Relaxed structures: P63/mcm Ti5Si3(0001) on P-3m1 Ge2Sb2Te5(0001)

1 cell of Ti5Si3(0001) on 3 of Ge2Sb2Te5(0001), with [11-20] along [1-100]; the film is strained by −1.2% and −1.2% in the plane and +0.6% along its normal. The learned potential PET-MAD placed the film on the substrate, for up to three pairs of terminations. DFT then relaxed up to 6 Å on each side of the interface, with the rest of the substrate held and the rest of the film rigid, and the same atoms of each slab alone.

The interface (12 Ge, 12 Sb, 15 Si, 30 Te and 25 Ti atoms), relaxed in r2SCAN+rVV10:
94
Lattice="0 7.3495 0 -6.3649 -3.6748 0 0 0 57.6" pbc="T T F"
Te -4.24 -2.448 6.553
Te -6.362 1.227 6.553
Te -2.118 1.227 6.553
Sb -6.359 -3.671 8.259
Sb -4.238 0.004 8.259
Sb -2.116 3.679 8.259
Te -6.363 -1.223 10.275
Te -2.12 -1.223 10.275
Te -4.241 2.452 10.275
Ge -4.243 -2.45 11.935
Ge -2.122 1.225 11.935
Ge 0 4.9 11.935
Te -4.243 0 13.654
Te 0 0 13.654
Te -2.122 3.675 13.654
Ge -2.122 -1.225 15.372
Ge -4.243 2.45 15.372
Ge 0 2.45 15.372
Te -4.243 -2.45 17.032
Te -2.122 1.225 17.032
Te 0 4.9 17.032
Sb -4.243 0 19.061
Sb 0 0 19.061
Sb -2.122 3.675 19.061
Te -2.122 -1.225 20.764
Te -4.243 2.45 20.764
Te 0 2.45 20.764
Te -4.243 -2.45 23.874
Te -2.122 1.225 23.874
Te 0 4.9 23.874
Sb -4.243 0 25.577
Sb 0 0 25.577
Sb -2.122 3.675 25.577
Te -2.122 -1.225 27.606
Te -4.243 2.45 27.606
Te 0 2.45 27.606
Ge -4.243 -2.45 29.265
Ge -2.122 1.225 29.265
Ge 0 4.9 29.265
Te -4.243 0 30.984
Te 0 0 30.984
Te -2.122 3.675 30.984
Ge -2.122 -1.225 32.703
Ge -4.243 2.45 32.703
Ge 0 2.45 32.703
Te -4.266 -2.438 34.365
Te -6.353 1.237 34.366
Te -2.126 1.211 34.373
Sb -2.128 3.685 35.965
Sb -4.251 0.011 36.63
Sb -0.014 0.005 36.63
Te -3.977 2.641 38.262
Te -0.295 2.638 38.264
Te -2.139 5.814 38.264
Ti -4.258 0.031 39.414
Ti -0.02 0.027 39.414
Si -4.642 -2.196 40.919
Si -2.141 0.822 40.915
Si -6.005 1.479 40.917
Ti -3.728 2.794 41.007
Ti -0.556 2.795 41.008
Ti -2.141 5.541 41.008
Ti -4.263 0.037 42.09
Ti -0.021 0.035 42.09
Si -5.989 -1.417 43.436
Si -2.142 -0.732 43.436
Si -4.659 2.258 43.436
Ti -2.142 1.887 43.452
Ti -3.722 4.623 43.456
Ti -0.562 4.624 43.453
Ti -4.263 0.037 44.727
Ti -0.021 0.036 44.728
Si -4.644 -2.193 46.011
Si -2.143 0.824 46.01
Si -6.005 1.48 46.01
Ti -3.729 2.8 46.011
Ti -0.56 2.794 46.01
Ti -2.138 5.541 46.012
Ti -4.262 0.038 47.295
Ti -0.022 0.036 47.294
Ti -2.141 1.893 48.541
Ti -3.72 4.622 48.542
Ti -0.566 4.622 48.541
Si -5.994 -1.413 48.573
Si -2.143 -0.735 48.579
Si -4.656 2.261 48.577
Ti -4.266 0.036 49.989
Ti -0.021 0.04 49.989
Ti -3.694 2.819 50.979
Ti -0.596 2.818 50.974
Ti -2.143 5.498 50.978
Si -4.629 -2.201 51.083
Si -2.144 0.842 51.077
Si -6.023 1.473 51.078

The strained slab of P63/mcm Ti5Si3(0001) alone (15 Si and 25 Ti atoms), relaxed in r2SCAN+rVV10:
40
Lattice="0 7.3495 0 -6.3649 -3.6748 0 0 0 25.6" pbc="T T F"
Ti -4.269 0.038 7.044
Ti -0.027 0.042 7.044
Si -4.657 -2.187 8.217
Si -2.147 0.818 8.217
Si -6.005 1.487 8.212
Ti -3.748 2.79 8.514
Ti -0.551 2.792 8.513
Ti -2.148 5.562 8.512
Ti -4.269 0.04 9.574
Ti -0.025 0.038 9.575
Si -6.009 -1.406 10.93
Si -2.147 -0.746 10.931
Ti -2.147 1.88 10.9
Si -4.649 2.269 10.932
Ti -3.733 4.63 10.901
Ti -0.559 4.63 10.899
Ti -4.268 0.038 12.18
Ti -0.025 0.038 12.18
Si -4.648 -2.192 13.47
Si -2.147 0.826 13.469
Si -6.01 1.481 13.469
Ti -3.733 2.802 13.469
Ti -0.564 2.795 13.468
Ti -2.143 5.543 13.47
Ti -4.266 0.039 14.753
Ti -0.027 0.038 14.752
Si -5.998 -1.411 16.032
Si -2.147 -0.734 16.038
Ti -2.146 1.894 16
Si -4.66 2.263 16.035
Ti -3.725 4.623 16.001
Ti -0.57 4.624 16
Ti -4.27 0.037 17.448
Ti -0.025 0.041 17.447
Ti -3.699 2.821 18.437
Ti -0.601 2.819 18.433
Ti -2.147 5.499 18.437
Si -4.633 -2.199 18.542
Si -2.148 0.843 18.536
Si -6.027 1.474 18.537

The interface (12 Ge, 12 Sb, 15 Si, 30 Te and 25 Ti atoms), relaxed in r2SCAN+rVV10:
94
Lattice="0 7.3495 0 -6.3649 -3.6748 0 0 0 60.48" pbc="T T F"
Te -4.24 -2.448 7.424
Te -6.362 1.227 7.424
Te -2.118 1.227 7.424
Sb -6.359 -3.671 9.13
Sb -4.238 0.004 9.13
Sb -2.116 3.679 9.13
Te -6.363 -1.223 11.145
Te -2.12 -1.223 11.145
Te -4.241 2.452 11.145
Ge -4.243 -2.45 12.805
Ge -2.122 1.225 12.805
Ge 0 4.9 12.805
Te -4.243 0 14.524
Te 0 0 14.524
Te -2.122 3.675 14.524
Ge -2.122 -1.225 16.243
Ge -4.243 2.45 16.243
Ge 0 2.45 16.243
Te -4.243 -2.45 17.902
Te -2.122 1.225 17.902
Te 0 4.9 17.902
Sb -4.243 0 19.931
Sb 0 0 19.931
Sb -2.122 3.675 19.931
Te -2.122 -1.225 21.634
Te -4.243 2.45 21.634
Te 0 2.45 21.634
Te -4.243 -2.45 24.744
Te -2.122 1.225 24.744
Te 0 4.9 24.744
Sb -4.243 0 26.447
Sb 0 0 26.447
Sb -2.122 3.675 26.447
Te -2.122 -1.225 28.476
Te -4.243 2.45 28.476
Te 0 2.45 28.476
Ge -4.243 -2.45 30.136
Ge -2.122 1.225 30.136
Ge 0 4.9 30.136
Te -4.243 0 31.854
Te 0 0 31.854
Te -2.122 3.675 31.854
Ge -2.122 -1.225 33.573
Ge -4.243 2.45 33.573
Ge 0 2.45 33.573
Te -2.118 1.254 35.236
Te -4.223 4.884 35.234
Te -0.028 4.891 35.231
Sb -4.246 0.002 37.121
Sb -2.124 3.677 37.168
Sb 0 0.001 37.395
Te -2.335 -1.278 39.025
Te -6.313 -1.005 39.027
Te -4.089 2.299 39.024
Ti -0.001 0.01 40.163
Si -1.756 1.448 41.636
Si -4.247 4.491 41.636
Si -0.368 5.127 41.641
Ti -5.843 -0.921 41.742
Ti -2.635 -0.902 41.741
Ti -4.256 1.869 41.742
Ti -0.001 0.016 42.838
Ti -2.124 3.687 42.786
Ti -4.252 -1.808 44.205
Ti -5.819 0.931 44.207
Ti -2.663 0.919 44.205
Si -0.4 2.24 44.18
Si -4.24 2.921 44.179
Si -1.728 5.905 44.178
Ti -0.001 0.014 45.466
Ti -2.123 3.689 45.463
Ti -5.831 -0.897 46.754
Ti -2.662 -0.903 46.753
Si -1.743 1.457 46.753
Ti -4.241 1.844 46.755
Si -4.245 4.477 46.753
Si -0.381 5.133 46.754
Ti 0 0.015 48.035
Ti -2.125 3.69 48.03
Ti -4.25 -1.815 49.316
Ti -5.827 0.934 49.318
Ti -2.656 0.925 49.319
Si -0.396 2.259 49.29
Si -4.226 2.909 49.294
Si -1.747 5.902 49.291
Ti -0.003 0.016 50.588
Ti -2.123 3.692 50.731
Ti -5.795 -0.896 51.691
Ti -2.687 -0.867 51.689
Ti -4.262 1.811 51.692
Si -1.72 1.46 51.935
Si -4.26 4.454 51.931
Si -0.396 5.159 51.934
Ti -0.003 0.019 53.097

The strained slab of P63/mcm Ti5Si3(0001) alone (15 Si and 25 Ti atoms), relaxed in r2SCAN+rVV10:
40
Lattice="0 7.3495 0 -6.3649 -3.6748 0 0 0 25.92" pbc="T T F"
Ti -0.004 0.015 6.592
Si -1.76 1.453 7.728
Si -4.247 4.492 7.728
Si -0.374 5.128 7.733
Ti -5.84 -0.918 8.02
Ti -2.642 -0.896 8.019
Ti -4.262 1.866 8.022
Ti -2.128 3.689 8.95
Ti -0.004 0.018 9.095
Ti -4.254 -1.819 10.377
Ti -5.832 0.94 10.38
Ti -2.655 0.927 10.379
Si -0.401 2.259 10.418
Si -4.228 2.914 10.418
Si -1.747 5.9 10.415
Ti -0.004 0.016 11.664
Ti -2.126 3.691 11.678
Ti -5.834 -0.895 12.962
Ti -2.665 -0.902 12.961
Si -1.746 1.459 12.961
Ti -4.243 1.846 12.963
Si -4.248 4.478 12.961
Si -0.384 5.135 12.962
Ti -0.003 0.017 14.243
Ti -2.127 3.692 14.238
Ti -4.252 -1.813 15.524
Ti -5.829 0.935 15.526
Ti -2.659 0.926 15.527
Si -0.398 2.261 15.498
Si -4.229 2.911 15.502
Si -1.75 5.904 15.499
Ti -0.006 0.018 16.796
Ti -2.126 3.694 16.939
Ti -5.797 -0.894 17.899
Ti -2.689 -0.865 17.897
Ti -4.264 1.813 17.9
Si -1.722 1.461 18.143
Si -4.262 4.456 18.139
Si -0.398 5.161 18.142
Ti -0.006 0.021 19.305

The interface (12 Ge, 12 Sb, 15 Si, 30 Te and 25 Ti atoms), relaxed in r2SCAN+rVV10:
94
Lattice="0 7.3495 0 -6.3649 -3.6748 0 0 0 60.48" pbc="T T F"
Te -4.24 -2.448 7.414
Te -6.362 1.227 7.414
Te -2.118 1.227 7.414
Sb -6.359 -3.671 9.12
Sb -4.238 0.004 9.12
Sb -2.116 3.679 9.12
Te -6.363 -1.223 11.136
Te -2.12 -1.223 11.136
Te -4.241 2.452 11.136
Ge -4.243 -2.45 12.796
Ge -2.122 1.225 12.796
Ge 0 4.9 12.796
Te -4.243 0 14.514
Te 0 0 14.514
Te -2.122 3.675 14.514
Ge -2.122 -1.225 16.233
Ge -4.243 2.45 16.233
Ge 0 2.45 16.233
Te -4.243 -2.45 17.892
Te -2.122 1.225 17.892
Te 0 4.9 17.892
Sb -4.243 0 19.922
Sb 0 0 19.922
Sb -2.122 3.675 19.922
Te -2.122 -1.225 21.624
Te -4.243 2.45 21.624
Te 0 2.45 21.624
Te -4.243 -2.45 24.735
Te -2.122 1.225 24.735
Te 0 4.9 24.735
Sb -4.243 0 26.437
Sb 0 0 26.437
Sb -2.122 3.675 26.437
Te -2.122 -1.225 28.467
Te -4.243 2.45 28.467
Te 0 2.45 28.467
Ge -4.243 -2.45 30.126
Ge -2.122 1.225 30.126
Ge 0 4.9 30.126
Te -4.243 0 31.845
Te 0 0 31.845
Te -2.122 3.675 31.845
Ge -2.122 -1.225 33.563
Ge -4.243 2.45 33.563
Ge 0 2.45 33.563
Te -4.275 -2.434 35.236
Te -6.346 1.242 35.234
Te -2.129 1.197 35.234
Sb -2.127 3.677 37.156
Sb -4.249 0.003 37.262
Sb -0.006 0.002 37.261
Te -4.18 2.489 38.952
Te -0.07 2.487 38.953
Te -2.127 6.047 38.952
Si -4.622 -2.247 41.627
Si -2.149 0.818 41.624
Si -6.039 1.429 41.624
Ti -3.777 2.733 41.709
Ti -0.52 2.735 41.708
Ti -2.147 5.556 41.708
Ti -4.271 0.001 42.755
Ti -0.029 0 42.755
Si -5.995 -1.455 44.148
Si -2.15 -0.765 44.15
Si -4.67 2.22 44.15
Ti -2.15 1.854 44.204
Ti -3.726 4.585 44.206
Ti -0.573 4.585 44.203
Ti -4.271 0 45.44
Ti -0.028 0.001 45.44
Si -4.651 -2.23 46.735
Si -2.15 0.788 46.735
Si -6.013 1.443 46.735
Ti -3.736 2.764 46.735
Ti -0.567 2.757 46.734
Ti -2.146 5.505 46.736
Ti -4.27 0.001 48.018
Ti -0.03 0.001 48.016
Si -6.011 -1.444 49.263
Si -2.15 -0.785 49.265
Ti -2.148 1.846 49.304
Si -4.653 2.229 49.264
Ti -3.734 4.588 49.303
Ti -0.565 4.589 49.303
Ti -4.271 0.001 50.61
Ti -0.03 0.001 50.611
Ti -3.725 2.769 51.698
Ti -0.581 2.767 51.697
Ti -2.15 5.491 51.697
Si -4.673 -2.217 51.943
Si -2.152 0.765 51.944
Si -5.996 1.455 51.944
Ti -4.272 0.004 53.142
Ti -0.03 0.002 53.142

The strained slab of P63/mcm Ti5Si3(0001) alone (15 Si and 25 Ti atoms), relaxed in r2SCAN+rVV10:
40
Lattice="0 7.3495 0 -6.3649 -3.6748 0 0 0 25.6" pbc="T T F"
Si -4.623 -2.251 6.986
Si -2.162 0.834 6.984
Si -6.066 1.423 6.98
Ti -3.771 2.747 7.182
Ti -0.553 2.749 7.18
Ti -2.161 5.537 7.181
Ti -4.285 0.004 8.122
Ti -0.04 0.001 8.122
Si -6.005 -1.453 9.566
Si -2.162 -0.76 9.568
Ti -2.162 1.855 9.583
Si -4.683 2.222 9.57
Ti -3.739 4.588 9.584
Ti -0.583 4.589 9.581
Ti -4.284 0.001 10.842
Ti -0.04 0.003 10.842
Si -4.663 -2.228 12.133
Si -2.163 0.79 12.133
Si -6.025 1.445 12.133
Ti -3.748 2.766 12.133
Ti -0.579 2.759 12.132
Ti -2.158 5.507 12.134
Ti -4.282 0.003 13.416
Ti -0.042 0.003 13.415
Si -6.023 -1.442 14.662
Si -2.162 -0.783 14.663
Ti -2.16 1.848 14.702
Si -4.665 2.232 14.662
Ti -3.746 4.59 14.702
Ti -0.578 4.591 14.701
Ti -4.283 0.003 16.009
Ti -0.042 0.004 16.009
Ti -3.737 2.771 17.096
Ti -0.593 2.769 17.095
Ti -2.163 5.493 17.096
Si -4.685 -2.215 17.341
Si -2.164 0.768 17.342
Si -6.008 1.458 17.343
Ti -4.284 0.006 18.54
Ti -0.042 0.004 18.54
